Relaxed structures from a DFT study of As on Si's site next to interstitial F in Si (Fd-3m)

They can include metastable forms and reference structures, such as a clean host or a free molecule. Learned potentials proposed many of the starting structures, and made any amorphous part.

A periodic cell (AsFSi255), relaxed in DD-r2SCAN (8.5% exact exchange):
257
Lattice="-10.8755 10.8755 10.8755 10.8755 -10.8755 10.8755 10.8755 10.8755 -10.8755" pbc="T T T"
Si 9.515 9.517 -9.517
Si 10.872 8.159 -8.154
Si 9.514 6.798 -6.796
Si 9.519 12.229 -6.801
Si 10.876 5.44 -5.439
Si 8.154 8.158 -5.436
Si 5.442 10.88 -5.442
Si 4.086 4.082 -4.082
Si 9.518 4.08 -4.08
Si 6.797 6.795 -4.078
Si 12.235 6.798 -4.08
Si 9.518 9.514 -4.077
Si 6.803 12.241 -4.084
Si 4.076 14.956 -4.077
Si 5.436 2.719 -2.718
Si 10.874 2.726 -2.712
Si 8.161 5.44 -2.722
Si 13.593 5.437 -2.722
Si 5.442 8.169 -2.723
Si 10.877 8.156 -2.718
Si 2.731 10.88 -2.723
Si 8.16 10.88 -2.723
Si 5.442 13.598 -2.723
Si 2.718 16.315 -2.718
Si 4.076 1.361 -1.357
Si 9.514 1.366 -1.355
Si 6.8 4.082 -1.368
Si 12.236 4.082 -1.357
Si 17.664 4.072 -1.365
Si 4.091 6.797 -1.373
Si 9.52 6.797 -1.36
Si 14.952 6.795 -1.361
Si 6.806 9.519 -1.362
Si 12.236 9.509 -1.352
Si 4.081 12.244 -1.362
Si 1.359 14.958 -1.36
Si 4.071 17.675 -1.352
Si 5.437 0 0.001
Si 10.875 0.003 0.001
Si 2.715 2.718 0.003
Si 8.154 2.723 0.004
Si 13.595 2.719 0
Si 19.006 2.693 -0.011
Si 5.447 5.441 0.001
Si 10.877 5.439 0.002
Si 16.31 5.437 -0.004
Si 8.163 8.159 -0.002
Si 13.595 8.152 0.005
Si 0.002 10.886 0.001
Si 5.442 10.88 -0.012
Si 2.72 13.601 -0.002
Si 8.154 13.593 -0.001
Si 0.001 16.315 0.002
Si 2.714 19.034 0.005
As 2.658 8.097 0.06
Si 4.08 -1.361 1.362
Si 1.357 1.35 1.361
Si 6.806 1.35 1.361
Si 17.657 1.345 1.358
Si 12.235 1.361 1.359
Si 4.113 4.058 1.351
Si 9.517 4.08 1.36
Si 14.954 4.077 1.359
Si 6.807 6.799 1.358
Si 12.237 6.794 1.363
Si 4.091 9.529 1.36
Si 9.52 9.517 1.36
Si 1.361 12.245 1.358
Si 6.797 12.235 1.362
Si -1.358 14.955 1.36
Si 4.079 14.958 1.36
Si 1.356 17.675 1.363
Si 1.131 6.57 1.587
F 0.118 5.556 2.6
Si 5.441 -2.72 2.719
Si 2.723 -0.002 2.72
Si 8.164 -0.007 2.72
Si 13.593 -0.001 2.717
Si 19.029 -0.002 2.719
Si 0.002 2.707 2.716
Si 5.453 2.702 2.723
Si 10.877 2.72 2.718
Si 16.311 2.716 2.719
Si 8.159 5.435 2.721
Si 13.596 5.435 2.722
Si 5.447 8.156 2.716
Si 10.877 8.155 2.718
Si 2.718 10.885 2.716
Si 8.161 10.878 2.717
Si -0.003 13.598 2.721
Si 5.44 13.6 2.717
Si -2.718 16.315 2.718
Si 2.716 16.315 2.718
Si 2.821 5.402 2.755
Si -0.036 8.26 2.755
Si 4.075 -4.077 4.075
Si 9.517 -4.078 4.077
Si 1.36 -1.358 4.079
Si 6.803 -1.363 4.08
Si 12.234 -1.359 4.074
Si 17.671 -1.361 4.076
Si 4.083 1.351 4.085
Si 9.517 1.361 4.076
Si 14.952 1.359 4.076
Si 1.394 4.052 4.105
Si 6.8 4.076 4.081
Si 12.236 4.077 4.08
Si 17.666 4.082 4.075
Si -1.386 6.832 4.105
Si 4.113 6.806 4.099
Si 9.517 6.797 4.077
Si -4.087 9.522 4.085
Si 6.8 9.525 4.074
Si 1.367 9.551 4.099
Si -1.362 12.239 4.081
Si 4.086 12.238 4.074
Si -4.077 14.956 4.076
Si 1.359 14.955 4.077
Si 2.719 -2.718 5.437
Si 8.16 -2.723 5.44
Si 13.596 -2.717 5.431
Si 0 -0.002 5.441
Si 5.444 -0.006 5.439
Si 10.877 0.003 5.433
Si -2.713 2.726 5.431
Si 8.16 2.717 5.439
Si 13.595 2.717 5.44
Si -5.44 5.438 5.441
Si 10.877 5.438 5.437
Si 2.716 8.154 5.439
Si 8.154 8.153 5.434
Si 5.436 10.874 5.438
Si 10.874 10.869 5.43
Si -2.721 13.598 5.439
Si 2.714 13.592 5.434
Si 8.155 13.593 5.434
Si 5.431 16.313 5.43
Si 2.729 2.693 5.464
Si 0.002 5.441 5.45
Si 5.453 5.433 5.455
Si -2.745 8.168 5.464
Si -0.005 10.891 5.455
Si 6.787 -4.08 6.788
Si 12.236 -4.077 6.787
Si 4.079 -1.361 6.799
Si 9.52 -1.351 6.794
Si 14.956 -1.357 6.788
Si 1.361 1.345 6.812
Si 6.798 1.359 6.798
Si 12.232 1.359 6.798
Si -1.356 4.082 6.803
Si 4.083 4.072 6.805
Si 9.517 4.081 6.795
Si -4.094 6.799 6.812
Si 1.357 6.796 6.807
Si 6.806 6.796 6.807
Si 12.235 6.798 6.796
Si -6.799 9.517 6.799
Si -1.366 9.522 6.805
Si 4.076 9.514 6.796
Si 9.514 9.512 6.791
Si -4.08 12.237 6.798
Si 1.357 12.244 6.807
Si 6.796 12.234 6.796
Si 4.074 14.952 6.791
Si 8.139 -5.442 8.141
Si 13.593 -5.435 8.147
Si 10.878 -2.72 8.147
Si 5.437 -2.72 8.157
Si 2.719 -0.01 8.166
Si 8.156 -0.001 8.158
Si 0 2.716 8.158
Si 5.444 2.718 8.163
Si 10.877 2.724 8.154
Si -2.722 5.438 8.158
Si 2.723 5.437 8.159
Si 8.164 5.437 8.163
Si -5.448 8.157 8.166
Si -0.001 8.161 8.159
Si 5.437 8.156 8.157
Si 10.875 8.156 8.153
Si -8.158 10.875 8.157
Si -2.72 10.882 8.163
Si 2.717 10.875 8.157
Si 8.155 10.869 8.15
Si 5.431 13.594 8.15
Si 12.243 -6.818 9.481
Si 9.495 -4.07 9.481
Si 6.798 -1.362 9.518
Si 12.234 -1.346 9.503
Si -1.358 1.359 9.518
Si 4.079 1.358 9.518
Si 9.52 1.363 9.508
Si -4.08 4.08 9.518
Si 1.36 4.077 9.515
Si 6.803 4.076 9.52
Si -1.361 6.798 9.515
Si 4.08 6.795 9.518
Si 9.519 6.799 9.519
Si -4.08 9.517 9.518
Si 1.357 9.518 9.518
Si 6.795 9.515 9.515
Si 12.232 9.515 9.514
Si 4.076 12.234 9.515
Si 9.509 12.227 9.511
Si 10.839 -5.473 10.773
Si 8.155 -2.722 10.879
Si 0.002 -0.001 10.876
Si 5.437 0 10.877
Si 2.719 2.719 10.875
Si 8.16 2.717 10.88
Si -5.439 5.44 10.876
Si -0.003 5.435 10.873
Si 5.441 5.437 10.877
Si -2.719 8.157 10.875
Si 2.714 8.152 10.874
Si 8.157 8.157 10.875
Si 5.428 10.866 10.875
Si 10.874 10.873 10.871
Si 9.489 -6.824 12.2
Si 6.787 -4.08 12.237
Si 4.076 -1.357 12.237
Si 9.495 -1.324 12.227
Si 1.359 1.361 12.235
Si 6.787 1.368 12.237
Si -1.361 4.077 12.234
Si 4.075 4.082 12.234
Si -4.077 6.798 12.235
Si 1.356 6.794 12.233
Si 6.798 6.798 12.235
Si -1.356 9.514 12.234
Si 4.071 9.509 12.233
Si 8.144 -5.435 13.592
Si 5.435 -2.714 13.595
Si 2.717 0.003 13.595
Si 8.139 0.016 13.599
Si 0 2.72 13.593
Si 5.431 2.726 13.595
Si -2.718 5.438 13.593
Si 2.716 5.439 13.593
Si 0.001 8.155 13.593
Si 5.437 8.156 13.592
Si 4.079 6.797 14.95
Si 4.079 -4.078 14.955
Si 1.36 -1.362 14.95
Si -1.357 1.361 14.952
Si 4.074 1.366 14.956
Si -4.077 4.081 14.952
Si 1.359 4.08 14.952
Si 2.719 -2.718 16.313
Si 5.431 0.007 16.314
Si 2.714 2.723 16.316
Si -0.003 5.435 16.31
Si 5.44 5.44 16.308
Si 1.357 1.35 17.664
Si -1.362 4.076 17.669
Si -0.005 2.702 19.016

A periodic cell (AsFSi255, charge +2), relaxed in r2SCAN:
257
Lattice="-10.8885 10.8885 10.8885 10.8885 -10.8885 10.8885 10.8885 10.8885 -10.8885" pbc="T T T"
Si 8.289 10.87 -8.27
Si 9.541 12.232 -6.803
Si 8.242 8.09 -5.428
Si 5.153 11.179 -5.088
Si 9.525 4.083 -4.083
Si 14.971 4.085 -4.084
Si 6.793 6.796 -4.09
Si 12.249 6.807 -4.083
Si 9.536 9.539 -4.09
Si 4.083 15.014 -4.058
Si 6.823 12.358 -3.986
Si 5.446 2.72 -2.721
Si 10.887 2.722 -2.722
Si 16.334 2.724 -2.726
Si 2.724 5.442 -2.723
Si 8.165 5.446 -2.72
Si 13.61 5.445 -2.722
Si 5.455 8.175 -2.711
Si 10.886 8.167 -2.72
Si 8.158 10.877 -2.711
Si 2.704 16.358 -2.706
Si 2.658 10.918 -2.648
Si 5.414 13.674 -2.648
Si 4.085 1.362 -1.361
Si 9.528 1.365 -1.358
Si 20.414 1.361 -1.362
Si 1.36 4.083 -1.36
Si 6.802 4.085 -1.363
Si 12.245 4.087 -1.364
Si 17.691 4.079 -1.36
Si 4.078 6.806 -1.362
Si 9.523 6.809 -1.361
Si 14.967 6.804 -1.358
Si 1.359 14.973 -1.355
Si 1.321 9.518 -1.322
Si 6.8 9.532 -1.342
Si 4.072 12.26 -1.325
Si 5.445 0.002 -0.001
Si 2.725 2.726 -0.002
Si 8.163 2.723 -0.001
Si 13.612 2.72 -0.011
Si 0 5.444 0
Si 5.445 5.447 -0.001
Si 10.886 5.446 -0.001
Si 2.72 8.166 0.006
Si 8.167 8.165 0.007
Si -0.023 10.892 0.023
Si 5.441 10.891 0.017
Si 10.885 10.888 -0.001
Si 2.71 13.622 0.023
Si 0 16.332 0.001
Si -1.276 20.378 1.276
Si 4.087 -1.357 1.362
Si 9.522 -1.359 1.361
Si 17.696 1.324 1.358
Si 1.367 1.362 1.358
Si 6.802 1.364 1.36
Si 12.244 1.377 1.355
Si -1.361 4.082 1.365
Si 4.082 4.086 1.359
Si 9.52 4.089 1.355
Si 14.955 4.088 1.355
Si 1.358 6.802 1.365
Si 6.801 6.806 1.362
Si 12.243 6.812 1.355
Si -1.375 9.524 1.374
Si 4.079 9.524 1.369
Si 9.526 9.531 1.362
Si 1.358 12.243 1.372
Si 6.808 12.253 1.369
Si -1.35 14.951 1.352
Si 4.089 14.974 1.372
Si 1.381 17.682 1.352
Si 5.442 -2.717 2.728
Si 2.727 0.003 2.72
Si 8.159 -0.001 2.719
Si 13.57 -0.042 2.701
Si 0.001 2.722 2.721
Si 5.442 2.724 2.72
Si 10.872 2.724 2.722
Si 16.374 2.762 2.701
Si 2.72 5.443 2.722
Si 8.161 5.446 2.723
Si 13.608 5.46 2.722
Si -0.002 8.166 2.724
Si 5.442 8.165 2.725
Si 10.886 8.171 2.723
Si -2.728 10.89 2.728
Si 2.721 10.885 2.728
Si 8.167 10.89 2.725
Si 0.002 13.602 2.729
Si 5.447 13.611 2.728
Si -2.71 16.301 2.711
Si 2.73 16.33 2.729
Si 0.031 19.042 2.711
Si 18.021 -1.689 3.75
Si 4.086 -4.083 4.087
Si 9.525 -4.083 4.088
Si 1.374 -1.365 4.079
Si 6.803 -1.361 4.086
Si 12.224 -1.365 4.102
Si 4.084 1.363 4.084
Si 9.513 1.363 4.08
As 14.85 1.482 4.115
Si -4.08 4.108 4.102
Si 1.361 4.082 4.084
Si 6.799 4.085 4.081
Si 12.192 4.14 4.062
Si -1.362 6.807 4.088
Si 4.079 6.804 4.084
Si 9.508 6.824 4.078
Si -4.084 9.529 4.086
Si 1.358 9.525 4.086
Si 6.8 9.532 4.082
Si -1.362 12.246 4.087
Si 4.086 12.246 4.084
Si -4.08 14.959 4.079
Si 1.376 14.956 4.081
Si -1.311 17.643 4.054
F 16.905 -0.573 4.579
Si 5.445 -5.444 5.446
Si 10.889 -5.444 5.442
Si 2.726 -2.724 5.447
Si 8.161 -2.725 5.446
Si 13.606 -2.726 5.429
Si 0.019 -0.003 5.443
Si 5.441 -0.005 5.441
Si 10.864 0.005 5.449
Si -2.719 2.726 5.429
Si 2.723 2.724 5.444
Si 8.156 2.722 5.441
Si -0.001 5.443 5.442
Si 5.44 5.445 5.443
Si -5.45 5.468 5.449
Si -2.72 8.171 5.446
Si 2.719 8.164 5.444
Si 8.155 8.177 5.446
Si -5.44 10.892 5.441
Si 0 10.887 5.446
Si 5.443 10.889 5.445
Si -2.72 13.606 5.447
Si 2.73 13.602 5.448
Si -5.442 16.313 5.443
Si 0.026 16.306 5.449
Si 13.483 2.849 5.524
Si 10.855 5.477 5.452
Si 9.527 -6.804 6.806
Si 6.803 -4.086 6.81
Si 12.25 -4.087 6.807
Si 4.083 -1.363 6.808
Si 9.517 -1.367 6.812
Si 1.368 1.363 6.808
Si 6.802 1.351 6.797
Si 12.206 1.36 6.83
Si -1.358 4.082 6.807
Si 4.082 4.085 6.806
Si 9.513 4.086 6.798
Si -4.078 6.815 6.812
Si 1.359 6.805 6.806
Si 6.8 6.806 6.8
Si 12.246 6.819 6.798
Si -6.796 9.53 6.797
Si -1.359 9.529 6.81
Si 4.08 9.527 6.802
Si 9.526 9.532 6.8
Si -4.082 12.249 6.808
Si 1.359 12.25 6.805
Si 6.805 12.252 6.802
Si -6.808 14.964 6.808
Si 14.862 -1.379 6.902
Si 10.886 -8.162 8.167
Si 8.166 -5.447 8.169
Si 5.443 -2.726 8.169
Si 10.885 -2.724 8.167
Si 2.723 -0.002 8.168
Si 8.158 -0.003 8.167
Si 0.001 2.72 8.165
Si 5.438 2.706 8.15
Si 10.862 2.74 8.183
Si -2.72 5.447 8.167
Si 2.717 5.446 8.167
Si 8.158 5.442 8.157
Si -5.442 8.174 8.167
Si 0.002 8.166 8.169
Si 5.439 8.165 8.161
Si 10.89 8.174 8.157
Si -8.151 10.894 8.15
Si -2.719 10.889 8.169
Si 2.72 10.887 8.163
Si 8.167 10.893 8.161
Si 9.525 -4.087 9.529
Si 1.359 -1.359 9.526
Si 6.801 -1.363 9.529
Si -1.362 1.365 9.526
Si 4.082 1.359 9.527
Si 9.515 1.354 9.533
Si 1.36 4.084 9.528
Si 6.807 4.055 9.499
Si -6.799 6.817 9.533
Si -1.358 6.807 9.529
Si 4.083 6.807 9.526
Si 9.54 6.792 9.503
Si -9.5 9.525 9.499
Si -4.082 9.531 9.529
Si 1.365 9.529 9.529
Si 6.813 9.519 9.512
Si 4.082 12.25 9.517
Si -4.075 4.122 9.566
Si 5.435 5.398 10.843
Si -10.843 10.897 10.843
Si 8.164 -8.164 10.897
Si 5.449 -5.444 10.889
Si 2.72 -2.719 10.887
Si 8.166 -2.721 10.887
Si 5.442 -0.001 10.888
Si -2.722 2.724 10.895
Si 2.718 2.719 10.886
Si 8.159 2.715 10.887
Si 0 5.444 10.889
Si -5.449 5.466 10.911
Si -8.16 8.173 10.887
Si -2.724 8.166 10.887
Si 2.719 8.168 10.897
Si 8.182 8.15 10.854
Si -0.001 10.883 10.889
Si 5.448 10.884 10.866
Si 6.802 -4.079 12.249
Si 4.079 -1.358 12.248
Si 1.357 1.362 12.248
Si 4.082 4.077 12.247
Si 6.842 6.72 12.165
Si 4.12 9.524 12.247
Si 6.801 1.357 12.251
Si -1.359 4.086 12.253
Si -4.08 6.818 12.263
Si 1.361 6.805 12.253
Si 5.462 8.043 13.507
Si 8.169 -5.436 13.604
Si 5.445 -2.715 13.608
Si 2.719 0.002 13.608
Si 0 2.723 13.61
Si 5.44 2.717 13.609
Si -2.722 5.446 13.612
Si 2.722 5.442 13.609
Si -0.009 8.163 13.604
Si 4.081 -4.069 14.968
Si 1.358 -1.355 14.969
Si -1.361 1.364 14.972
Si 4.08 1.36 14.972
Si -4.081 4.085 14.975
Si 1.362 4.082 14.973
Si 4.1 6.791 14.973
Si 2.721 -2.712 16.33
Si -0.001 0.004 16.331
Si -2.721 2.724 16.332
Si 2.719 2.72 16.332
Si 1.358 1.362 17.694

A periodic cell (AsFSi255), relaxed in r2SCAN:
257
Lattice="-10.8885 10.8885 10.8885 10.8885 -10.8885 10.8885 10.8885 10.8885 -10.8885" pbc="T T T"
Si 9.526 9.528 -9.528
Si 10.885 8.169 -8.164
Si 9.526 6.806 -6.804
Si 9.53 12.244 -6.809
Si 10.889 5.446 -5.445
Si 8.164 8.168 -5.442
Si 5.448 10.893 -5.448
Si 4.091 4.087 -4.087
Si 9.53 4.085 -4.085
Si 6.805 6.803 -4.083
Si 12.25 6.806 -4.085
Si 9.529 9.526 -4.082
Si 6.811 12.256 -4.089
Si 4.081 14.974 -4.082
Si 5.443 2.722 -2.721
Si 10.887 2.73 -2.715
Si 8.171 5.446 -2.725
Si 13.609 5.444 -2.725
Si 5.449 8.179 -2.727
Si 10.89 8.166 -2.721
Si 2.734 10.893 -2.727
Si 8.17 10.893 -2.727
Si 5.448 13.615 -2.727
Si 2.721 16.335 -2.721
Si 4.08 1.362 -1.359
Si 9.525 1.368 -1.357
Si 6.809 4.087 -1.37
Si 12.25 4.087 -1.358
Si 17.685 4.077 -1.366
Si 4.097 6.803 -1.376
Si 9.531 6.805 -1.362
Si 14.97 6.803 -1.363
Si 6.814 9.53 -1.364
Si 12.251 9.52 -1.354
Si 4.085 12.259 -1.364
Si 1.36 14.976 -1.362
Si 4.076 17.696 -1.354
Si 5.444 0 0.001
Si 10.888 0.003 0.001
Si 2.719 2.721 0.003
Si 8.164 2.726 0.004
Si 13.611 2.723 0
Si 19.028 2.696 -0.011
Si 5.454 5.447 0.001
Si 10.89 5.446 0.002
Si 16.33 5.444 -0.004
Si 8.173 8.168 -0.002
Si 13.612 8.162 0.005
Si 0.002 10.899 0.001
Si 5.449 10.893 -0.012
Si 2.724 13.618 -0.002
Si 8.164 13.609 -0.001
Si 0.001 16.335 0.002
Si 2.717 19.056 0.005
As 2.661 8.106 0.06
Si 4.085 -1.362 1.363
Si 17.678 1.346 1.359
Si 1.359 1.352 1.363
Si 6.814 1.351 1.363
Si 12.25 1.363 1.361
Si 4.118 4.063 1.353
Si 9.529 4.085 1.361
Si 14.972 4.082 1.361
Si 6.815 6.807 1.359
Si 12.251 6.802 1.365
Si 4.097 9.542 1.363
Si 9.531 9.528 1.362
Si 6.805 12.25 1.364
Si 1.362 12.26 1.36
Si -1.36 14.973 1.361
Si 4.083 14.976 1.362
Si 1.357 17.696 1.365
Si 1.136 6.581 1.586
F 0.118 5.562 2.604
Si 5.447 -2.723 2.723
Si 2.726 -0.002 2.723
Si 8.173 -0.007 2.723
Si 13.61 -0.001 2.72
Si 19.052 -0.002 2.722
Si 0.002 2.709 2.72
Si 5.46 2.705 2.727
Si 10.89 2.724 2.722
Si 16.33 2.719 2.722
Si 8.169 5.442 2.725
Si 13.613 5.442 2.725
Si 5.454 8.166 2.72
Si 10.89 8.164 2.721
Si 2.721 10.899 2.72
Si 8.171 10.891 2.72
Si -0.003 13.614 2.725
Si 5.447 13.616 2.72
Si -2.721 16.335 2.722
Si 2.72 16.335 2.721
Si 2.825 5.409 2.758
Si -0.036 8.27 2.758
Si 4.08 -4.082 4.08
Si 9.528 -4.083 4.082
Si 1.361 -1.36 4.084
Si 6.811 -1.365 4.085
Si 12.249 -1.36 4.079
Si 17.692 -1.363 4.081
Si 4.088 1.353 4.09
Si 9.529 1.363 4.081
Si 14.969 1.36 4.081
Si 1.395 4.056 4.11
Si 6.808 4.081 4.086
Si 12.25 4.082 4.085
Si 17.687 4.087 4.08
Si -1.388 6.84 4.11
Si 4.118 6.814 4.104
Si 9.529 6.805 4.082
Si -4.092 9.533 4.09
Si 6.809 9.536 4.08
Si 1.369 9.563 4.104
Si -1.364 12.253 4.086
Si 4.091 12.253 4.08
Si -4.082 14.973 4.081
Si 1.36 14.973 4.082
Si 2.722 -2.721 5.444
Si 8.17 -2.726 5.447
Si 13.612 -2.72 5.437
Si 0 -0.002 5.447
Si 5.45 -0.006 5.445
Si 10.89 0.003 5.439
Si -2.716 2.729 5.438
Si 8.169 2.721 5.446
Si 13.612 2.721 5.446
Si -5.447 5.444 5.447
Si 10.89 5.445 5.443
Si 2.719 8.163 5.445
Si 8.164 8.162 5.44
Si 5.443 10.887 5.444
Si 10.887 10.882 5.437
Si -2.724 13.614 5.446
Si 2.718 13.608 5.44
Si 8.164 13.609 5.441
Si 5.437 16.332 5.437
Si 2.733 2.696 5.47
Si 0.002 5.447 5.457
Si 5.46 5.44 5.461
Si -2.749 8.177 5.47
Si -0.005 10.904 5.461
Si 6.795 -4.085 6.796
Si 12.251 -4.081 6.795
Si 4.084 -1.362 6.807
Si 9.531 -1.352 6.802
Si 14.974 -1.358 6.796
Si 1.362 1.346 6.82
Si 6.806 1.36 6.806
Si 12.247 1.361 6.805
Si -1.358 4.087 6.811
Si 4.088 4.077 6.814
Si 9.529 4.086 6.804
Si -4.099 6.807 6.82
Si 1.359 6.804 6.815
Si 6.814 6.804 6.816
Si 12.25 6.806 6.804
Si -6.807 9.529 6.807
Si -1.368 9.533 6.814
Si 4.08 9.525 6.804
Si 9.525 9.523 6.799
Si 6.804 12.249 6.804
Si -4.085 12.251 6.806
Si 1.359 12.259 6.816
Si 4.079 14.97 6.799
Si 8.149 -5.449 8.151
Si 13.609 -5.442 8.156
Si 5.443 -2.723 8.167
Si 10.89 -2.723 8.156
Si 2.722 -0.01 8.176
Si 8.166 -0.001 8.168
Si 0 2.719 8.168
Si 5.45 2.722 8.173
Si 10.89 2.728 8.164
Si -2.725 5.444 8.168
Si 2.726 5.444 8.169
Si 8.173 5.444 8.173
Si -5.455 8.167 8.176
Si -0.001 8.171 8.169
Si 5.444 8.165 8.167
Si 10.888 8.165 8.163
Si -8.168 10.888 8.167
Si -2.723 10.895 8.173
Si 2.721 10.888 8.167
Si 8.165 10.882 8.16
Si 5.437 13.61 8.16
Si 12.257 -6.826 9.492
Si 9.506 -4.075 9.492
Si 6.806 -1.363 9.53
Si 12.247 -1.346 9.513
Si -1.359 1.36 9.529
Si 4.084 1.36 9.529
Si 9.531 1.365 9.519
Si -4.084 4.085 9.529
Si 1.361 4.082 9.527
Si 6.811 4.081 9.532
Si -1.363 6.806 9.527
Si 4.085 6.803 9.529
Si 9.531 6.807 9.53
Si -4.085 9.529 9.529
Si 1.359 9.53 9.529
Si 6.803 9.526 9.526
Si 12.247 9.526 9.525
Si 4.081 12.248 9.526
Si 9.52 12.241 9.522
Si 10.852 -5.48 10.785
Si 8.165 -2.725 10.891
Si 0.002 -0.001 10.889
Si 5.443 0 10.89
Si 2.722 2.723 10.888
Si 8.17 2.72 10.893
Si -5.445 5.447 10.889
Si -0.003 5.442 10.886
Si 5.447 5.444 10.89
Si -2.722 8.167 10.888
Si 2.717 8.162 10.887
Si 8.166 8.167 10.888
Si 5.434 10.879 10.888
Si 10.887 10.886 10.884
Si 9.5 -6.832 12.215
Si 9.506 -1.326 12.241
Si 1.361 1.363 12.249
Si -1.363 4.082 12.249
Si 4.08 4.087 12.248
Si -4.082 6.806 12.249
Si 1.357 6.802 12.247
Si 6.806 6.806 12.249
Si -1.358 9.525 12.248
Si 4.076 9.52 12.248
Si 6.795 -4.085 12.251
Si 4.081 -1.359 12.252
Si 6.795 1.37 12.251
Si 8.153 -5.442 13.608
Si 5.441 -2.718 13.612
Si 2.721 0.003 13.611
Si 8.149 0.016 13.615
Si 0 2.724 13.609
Si 5.437 2.73 13.611
Si -2.721 5.445 13.609
Si 2.72 5.446 13.609
Si 0.001 8.164 13.609
Si 5.443 8.166 13.608
Si 4.084 -4.082 14.973
Si 1.362 -1.364 14.968
Si -1.359 1.363 14.97
Si 4.079 1.368 14.974
Si -4.082 4.086 14.97
Si 1.36 4.085 14.97
Si 4.083 6.805 14.968
Si 2.722 -2.722 16.332
Si 5.437 0.007 16.333
Si 2.718 2.726 16.335
Si -0.003 5.442 16.33
Si 5.447 5.446 16.328
Si 1.359 1.351 17.685
Si -1.364 4.081 17.69
Si -0.005 2.705 19.039
